Relaxed surfaces of AcPtPb (P-62m)

Miller indices refer to the conventional cell with roughly a = 8.0 Å, c = 4.3 Å. A slab's termination, or an adsorbate's site, needn't be the most stable one. Unless it was free, the lattice is the bulk crystal's, which may come from another functional.

A (11-21) slab (9 Ac, 9 Pb and 9 Pt atoms), relaxed in RPBE with the first 9 atoms held:
27
Lattice="9.2553 0 0 -1.5327 9.1275 0 0 0 23.2784" pbc="T T F"
Pt 3.095 0.012 10.882
Pt -0.501 3.054 10.882
Ac 6.237 0.952 11.141
Ac -0.094 6.309 11.141
Pb 6.043 4.451 11.616
Pb 3.389 6.697 11.616
Ac 2.641 3.122 11.855
Pb 0.384 0.454 12.396
Pt 6.19 7.316 12.373
Pt 6.651 0.747 8.271
Pb 3.95 2.056 8.271
Ac 7.089 3.905 8.344
Pb 1.373 4.236 8.271
Pt -0.365 6.683 8.271
Ac 2.677 7.638 8.344
Ac 0.617 0.729 8.954
Pb 6.059 7.162 9.253
Pt 3.981 4.705 9.484
Pt 5.097 2.515 13.809
Pt 1.636 5.443 13.809
Ac 8.362 3.366 14.126
Ac 1.935 8.804 14.126
Ac 4.649 5.495 14.667
Pb 8.063 6.961 14.835
Pb 5.53 9.105 14.835
Pt 0.759 0.897 15.074
Pb 2.516 2.974 15.64

A (11-21) slab (9 Ac, 9 Pb and 9 Pt atoms), relaxed in RPBE with the first 14 atoms held:
27
Lattice="9.2553 0 0 -1.5327 9.1275 0 0 0 23.2784" pbc="T T F"
Pb 2.516 2.974 6.389
Pt 0.759 0.897 6.955
Pb 8.063 6.961 7.193
Pb 5.53 9.105 7.193
Ac 4.649 5.495 7.361
Ac 8.362 3.366 7.902
Ac 1.935 8.804 7.902
Pt 5.097 2.515 8.22
Pt 1.636 5.443 8.22
Pb 0.384 0.454 9.632
Pt 6.19 7.316 9.655
Ac 2.641 3.122 10.174
Pb 6.043 4.451 10.413
Pb 3.389 6.697 10.413
Ac 6.245 0.953 10.749
Ac -0.094 6.317 10.749
Pt 3.104 0.039 11.134
Pt -0.475 3.068 11.134
Pt 3.989 4.715 12.535
Pb 6.069 7.173 12.734
Ac 0.617 0.73 13.054
Ac 7.101 3.91 13.647
Ac 2.68 7.65 13.647
Pt 6.656 0.758 13.652
Pb 3.969 2.057 13.716
Pb 1.371 4.255 13.716
Pt -0.354 6.69 13.652

A (11-21) slab with C added as an adsorbate (9 Ac, 1 C, 9 Pb and 9 Pt atoms), relaxed in RPBE with the first 16 atoms held:
28
Lattice="9.2553 0 0 -1.5327 9.1275 0 0 0 23.2784" pbc="T T F"
Pt 6.651 0.747 7.021
Pb 3.95 2.056 7.021
Pb 1.373 4.236 7.021
Pt -0.365 6.683 7.021
Ac 7.089 3.905 7.094
Ac 2.677 7.638 7.094
Ac 0.617 0.729 7.704
Pb 6.059 7.162 8.003
Pt 3.981 4.705 8.234
Pt 3.095 0.012 9.632
Pt -0.501 3.054 9.632
Ac 6.237 0.952 9.891
Ac -0.094 6.309 9.891
Pb 6.043 4.451 10.366
Pb 3.389 6.697 10.366
Ac 2.641 3.122 10.605
Pb 0.309 0.39 11.044
Pt 6.138 7.394 11.074
C 2.671 4.934 12.522
Pt 5.293 2.422 12.604
Ac 8.349 3.424 12.804
Pt 1.018 5.88 12.793
Ac 1.925 8.913 12.822
Ac 4.882 5.569 13.442
Pb 7.02 0.162 13.636
Pt 0.899 1.205 13.639
Pb 7.976 7.274 13.68
Pb 2.763 3.099 14.431

A (11-21) slab with C added as an adsorbate (9 Ac, 1 C, 9 Pb and 9 Pt atoms), relaxed in RPBE with the first 16 atoms held:
28
Lattice="9.2553 0 0 -1.5327 9.1275 0 0 0 23.2784" pbc="T T F"
Pt 6.651 0.747 7.021
Pb 3.95 2.056 7.021
Pb 1.373 4.236 7.021
Pt -0.365 6.683 7.021
Ac 7.089 3.905 7.094
Ac 2.677 7.638 7.094
Ac 0.617 0.729 7.704
Pb 6.059 7.162 8.003
Pt 3.981 4.705 8.234
Pt 3.095 0.012 9.632
Pt -0.501 3.054 9.632
Ac 6.237 0.952 9.891
Ac -0.094 6.309 9.891
Pb 6.043 4.451 10.366
Pb 3.389 6.697 10.366
Ac 2.641 3.122 10.605
Pb 0.33 0.347 11.045
Pt 6.227 7.272 11.109
C 6.346 1.606 12.492
Pt 1.577 5.592 12.55
Ac 8.321 3.259 12.819
Ac 1.945 8.813 12.842
Pt 4.732 2.644 12.891
Ac 4.628 5.581 13.459
Pb -1.041 6.839 13.58
Pt 0.812 0.819 13.726
Pb 5.682 8.96 13.742
Pb 2.339 3.088 14.394

A (11-21) slab (9 Ac, 9 Pb and 9 Pt atoms), relaxed in RPBE with the first 16 atoms held:
27
Lattice="9.2553 0 0 -1.5327 9.1275 0 0 0 23.2784" pbc="T T F"
Pt 6.651 0.747 7.021
Pb 3.95 2.056 7.021
Pb 1.373 4.236 7.021
Pt -0.365 6.683 7.021
Ac 7.089 3.905 7.094
Ac 2.677 7.638 7.094
Ac 0.617 0.729 7.704
Pb 6.059 7.162 8.003
Pt 3.981 4.705 8.234
Pt 3.095 0.012 9.632
Pt -0.501 3.054 9.632
Ac 6.237 0.952 9.891
Ac -0.094 6.309 9.891
Pb 6.043 4.451 10.366
Pb 3.389 6.697 10.366
Ac 2.641 3.122 10.605
Pb 0.316 0.375 11.028
Pt 6.196 7.322 11.044
Pt 5.093 2.517 12.553
Pt 1.636 5.446 12.551
Ac 8.365 3.353 12.848
Ac 1.92 8.806 12.848
Ac 4.646 5.494 13.405
Pb 8.058 6.949 13.532
Pb 5.519 9.096 13.53
Pt 0.757 0.893 13.708
Pb 2.511 2.968 14.362

A (11-21) slab with CH3 added as an adsorbate (9 Ac, 1 C, 3 H, 9 Pb and 9 Pt atoms), relaxed in RPBE with the first 16 atoms held:
31
Lattice="9.2553 0 0 -1.5327 9.1275 0 0 0 23.2784" pbc="T T F"
Pt 6.651 0.747 7.021
Pb 3.95 2.056 7.021
Pb 1.373 4.236 7.021
Pt -0.365 6.683 7.021
Ac 7.089 3.905 7.094
Ac 2.677 7.638 7.094
Ac 0.617 0.729 7.704
Pb 6.059 7.162 8.003
Pt 3.981 4.705 8.234
Pt 3.095 0.012 9.632
Pt -0.501 3.054 9.632
Ac 6.237 0.952 9.891
Ac -0.094 6.309 9.891
Pb 6.043 4.451 10.366
Pb 3.389 6.697 10.366
Ac 2.641 3.122 10.605
Pt 6.213 7.342 11
Pb 0.367 0.434 11.124
Pt 5.074 2.477 12.563
Pt 1.599 5.416 12.566
Ac 8.363 3.288 12.847
Ac 1.858 8.792 12.843
Ac 4.662 5.509 13.396
Pb 8.019 6.869 13.471
Pb 5.448 9.043 13.465
Pt 0.747 0.885 13.924
Pb 2.568 3.03 14.309
C 0.639 0.758 16.045
H 9.063 0.092 16.313
H 1.569 0.335 16.455
H 0.48 1.734 16.525

A (11-21) slab with CH3 added as an adsorbate (9 Ac, 1 C, 3 H, 9 Pb and 9 Pt atoms), relaxed in RPBE with the first 14 atoms held:
31
Lattice="9.2553 0 0 -1.5327 9.1275 0 0 0 23.2784" pbc="T T F"
Pb 2.516 2.974 6.389
Pt 0.759 0.897 6.955
Pb 8.063 6.961 7.193
Pb 5.53 9.105 7.193
Ac 4.649 5.495 7.361
Ac 8.362 3.366 7.902
Ac 1.935 8.804 7.902
Pt 5.097 2.515 8.22
Pt 1.636 5.443 8.22
Pb 0.384 0.454 9.632
Pt 6.19 7.316 9.655
Ac 2.641 3.122 10.174
Pb 6.043 4.451 10.413
Pb 3.389 6.697 10.413
Ac -0.101 6.322 10.743
Ac 6.248 0.958 10.787
Pt 3.124 0.032 11.097
Pt -0.483 3.073 11.134
Pt 3.991 4.696 12.524
Pb 6.009 7.196 12.682
Ac 0.581 0.754 13.101
Pb 4.009 1.97 13.587
Pt -0.38 6.696 13.624
Ac 2.669 7.667 13.644
Ac 7.086 3.925 13.677
Pb 1.378 4.272 13.699
Pt 6.713 0.972 14.009
H 7.225 8.866 15.513
C 8.204 0.701 15.57
H 8.951 1.508 15.736
H 7.625 0.653 16.506
